Relaxed structures: KLuTe2

In KLuTe2, a fraction x of the Lu atoms was replaced by Y. Every composition used one cell of 12 atoms with 3 of these sites, and the atoms and the lattice relaxed.

KLuTe2 (R-3m), relaxed in r2SCAN-L (VASP):
{"group": "R-3m", "cell": {"a": 4.411, "c": 24.389}, "sites": [["K", "3a", 0, 0, 0], ["Lu", "3b", 0, 0, 0.5], ["Te", "6c", 0, 0, 0.2356]]}

KLuTe2 (R-3m), relaxed in r2SCAN+rVV10 (our DFT code):
{"group": "R-3m", "cell": {"a": 4.385, "c": 24.278}, "sites": [["K", "3a", 0, 0, 0], ["Lu", "3b", 0, 0, 0.5], ["Te", "6c", 0, 0, 0.2359]]}

KLuTe2 (R-3m), relaxed in HSE06 (our DFT code):
{"group": "R-3m", "cell": {"a": 4.423, "c": 24.593}, "sites": [["K", "3a", 0, 0, 0], ["Lu", "3b", 0, 0, 0.5], ["Te", "6c", 0, 0, 0.2351]]}

K3YLu2Te6 (C2/m), relaxed in PBEsol (our DFT code):
{"group": "C2/m", "cell": {"a": 7.572, "b": 13.117, "c": 8.485, "beta": 107.31}, "sites": [["K", "2a", 0, 0, 0], ["K", "4g", 0, 0.3349, 0], ["Lu", "4h", 0, 0.1669, 0.5], ["Te", "4i", 0.2312, 0, 0.7074], ["Te", "8j", 0.2383, 0.3311, 0.708], ["Y", "2d", 0, 0.5, 0.5]]}

K3YLu2Te6 (C2/m), relaxed in r2SCAN-L (VASP):
{"group": "C2/m", "cell": {"a": 7.677, "b": 13.299, "c": 8.525, "beta": 107.47}, "sites": [["K", "2a", 0, 0, 0], ["K", "4g", 0, 0.3347, 0], ["Lu", "4h", 0, 0.1668, 0.5], ["Te", "4i", 0.2317, 0, 0.7076], ["Te", "8j", 0.2381, 0.3313, 0.708], ["Y", "2d", 0, 0.5, 0.5]]}

K3YLu2Te6 (C2/m), relaxed in r2SCAN+rVV10 (our DFT code):
{"group": "C2/m", "cell": {"a": 7.641, "b": 13.236, "c": 8.488, "beta": 107.47}, "sites": [["K", "2a", 0, 0, 0], ["K", "4g", 0, 0.335, 0], ["Lu", "4h", 0, 0.1669, 0.5], ["Te", "4i", 0.2314, 0, 0.7085], ["Te", "8j", 0.2388, 0.331, 0.7092], ["Y", "2d", 0, 0.5, 0.5]]}

K3YLu2Te6 (C2/m), relaxed in HSE06 (our DFT code):
{"group": "C2/m", "cell": {"a": 7.694, "b": 13.327, "c": 8.593, "beta": 107.37}, "sites": [["K", "2a", 0, 0, 0], ["K", "4g", 0, 0.3344, 0], ["Lu", "4h", 0, 0.1668, 0.5], ["Te", "4i", 0.2316, 0, 0.706], ["Te", "8j", 0.2373, 0.3315, 0.7063], ["Y", "2d", 0, 0.5, 0.5]]}

K3Y2LuTe6 (C2/m), relaxed in PBEsol (our DFT code):
{"group": "C2/m", "cell": {"a": 7.613, "b": 13.186, "c": 8.491, "beta": 107.4}, "sites": [["K", "2a", 0, 0, 0], ["K", "4g", 0, 0.3318, 0], ["Lu", "2d", 0, 0.5, 0.5], ["Te", "4i", 0.2411, 0, 0.7095], ["Te", "8j", 0.234, 0.3356, 0.709], ["Y", "4h", 0, 0.1665, 0.5]]}

K3Y2LuTe6 (C2/m), relaxed in r2SCAN+rVV10 (our DFT code):
{"group": "C2/m", "cell": {"a": 7.687, "b": 13.314, "c": 8.495, "beta": 107.56}, "sites": [["K", "2a", 0, 0, 0], ["K", "4g", 0, 0.3317, 0], ["Lu", "2d", 0, 0.5, 0.5], ["Te", "4i", 0.2418, 0, 0.7108], ["Te", "8j", 0.2343, 0.3357, 0.7102], ["Y", "4h", 0, 0.1664, 0.5]]}

K3Y2LuTe6 (C2/m), relaxed in HSE06 (our DFT code):
{"group": "C2/m", "cell": {"a": 7.728, "b": 13.386, "c": 8.598, "beta": 107.44}, "sites": [["K", "2a", 0, 0, 0], ["K", "4g", 0, 0.3323, 0], ["Lu", "2d", 0, 0.5, 0.5], ["Te", "4i", 0.2396, 0, 0.7074], ["Te", "8j", 0.2339, 0.3351, 0.7072], ["Y", "4h", 0, 0.1665, 0.5]]}

KYTe2 (R-3m), relaxed in r2SCAN-L (VASP):
{"group": "R-3m", "cell": {"a": 4.476, "c": 24.403}, "sites": [["K", "3a", 0, 0, 0], ["Te", "6c", 0, 0, 0.2368], ["Y", "3b", 0, 0, 0.5]]}

KYTe2 (R-3m), relaxed in r2SCAN+rVV10 (our DFT code):
{"group": "R-3m", "cell": {"a": 4.464, "c": 24.305}, "sites": [["K", "3a", 0, 0, 0], ["Te", "6c", 0, 0, 0.2373], ["Y", "3b", 0, 0, 0.5]]}
